Relaxed surfaces of TiFe3N4 (R-3m)

Miller indices refer to the conventional cell with roughly a = 2.9 Å, c = 28.4 Å. A slab's termination, or an adsorbate's site, needn't be the most stable one. Unless it was free, the lattice is the bulk crystal's, which may come from another functional.

A (01-18) slab (18 Fe, 24 N and 6 Ti atoms), relaxed in r2SCAN with the first 16 atoms held:
48
Lattice="2.8959 0 0 0 11.5175 0 0 0 25.1166" pbc="T T F"
N 0 0.648 11.48
Fe 1.448 2.184 11.526
Fe 1.448 5.056 11.507
N 0 6.489 11.513
Ti 1.448 7.943 11.526
N 0 9.397 11.538
Fe 1.448 10.829 11.545
N 0 3.72 11.572
N 1.448 10.577 13.545
Fe 0 0.595 13.591
N 1.448 2.132 13.637
Fe 0 3.468 13.572
N 1.448 4.9 13.578
Ti 0 6.354 13.591
N 1.448 7.808 13.603
Fe 0 9.241 13.609
N 0 0.892 7.236
N 0 3.823 7.428
N 0 6.598 7.392
N 0 9.562 7.375
Fe 1.448 2.328 7.49
Fe 1.448 5.215 7.514
Fe 1.448 8.048 7.457
Ti 1.448 11.043 7.461
Fe 0 0.835 9.369
Fe 0 3.736 9.447
Fe 0 6.642 9.388
N 1.448 10.991 9.411
N 1.448 2.206 9.487
N 1.448 5.33 9.547
N 1.448 8.074 9.476
Ti 0 9.541 9.502
N 0 0.573 15.629
Ti 1.448 4.756 15.615
N 0 6.224 15.64
N 0 8.967 15.57
Fe 1.448 1.945 15.748
N 0 3.306 15.706
Fe 1.448 7.656 15.729
Fe 1.448 10.562 15.669
Fe 0 0.452 17.627
Fe 0 9.083 17.603
Ti 0 3.254 17.656
N 1.448 4.736 17.742
Fe 0 6.249 17.66
N 1.448 7.699 17.725
N 1.448 10.475 17.689
N 1.448 1.888 17.881

A (10-14) slab (18 Fe, 24 N and 6 Ti atoms), relaxed in r2SCAN with the first 20 atoms held:
48
Lattice="2.8959 0 0 0 9.7405 0 0 0 29.3604" pbc="T T F"
N 0 0.527 12.181
N 1.448 2.854 12.244
N 0 5.326 12.233
N 1.448 7.652 12.296
Fe 0 2.089 13.455
Ti 1.448 4.544 13.459
Fe 0 6.999 13.463
Fe 1.448 9.414 13.459
N 1.448 1.436 14.623
N 0 3.763 14.686
N 1.448 6.234 14.675
N 0 8.561 14.737
Fe 0 0.583 15.901
Fe 1.448 2.998 15.897
Ti 0 5.453 15.901
Fe 1.448 7.908 15.905
N 0 2.345 17.064
N 1.448 4.671 17.127
N 0 7.143 17.116
N 1.448 9.47 17.179
Fe 0 5.359 7.211
N 1.448 6.46 7.285
N 0 3.518 7.396
N 1.448 9.334 8.078
Ti 1.448 3.021 8.498
Fe 1.448 7.562 8.701
Fe 0 0.183 8.955
N 0 1.888 9.777
N 1.448 4.394 9.833
N 0 6.998 9.982
Fe 1.448 1.207 10.996
Ti 0 3.704 10.982
Fe 1.448 6.068 10.993
Fe 0 8.54 11.117
Fe 1.448 1.457 18.243
Fe 0 3.929 18.367
Ti 1.448 6.293 18.378
Fe 0 8.79 18.364
N 1.448 2.999 19.379
N 0 5.603 19.527
N 1.448 8.109 19.583
Fe 1.448 0.074 20.405
Fe 0 2.435 20.659
Ti 0 6.976 20.862
N 0 0.663 21.283
N 1.448 6.479 21.965
N 0 3.537 22.075
Fe 1.448 4.638 22.149
